Relaxed structures from a DFT study of a free-standing 0.73 nm thick (110) film of Ag (Fm-3m); 5 atomic layers

They can include metastable forms, forms that only their symmetry keeps from distorting, and reference structures, such as a clean host or a free molecule. Many lattices were held, and may come from another functional.

A film (5 Ag atoms), relaxed in PBEsol:
5
Lattice="2.9027 0 0 0 4.1051 0 0 0 20.8" pbc="T T F"
Ag 0 0 7.654
Ag 1.451 2.053 8.935
Ag 0 0 10.4
Ag 1.451 2.053 11.865
Ag 0 0 13.146

A film (5 Ag atoms), relaxed in r2SCAN:
5
Lattice="2.9027 0 0 0 4.1051 0 0 0 20.8" pbc="T T F"
Ag 0 0 7.579
Ag 1.451 2.053 8.911
Ag 0 0 10.4
Ag 1.451 2.053 11.889
Ag 0 0 13.221
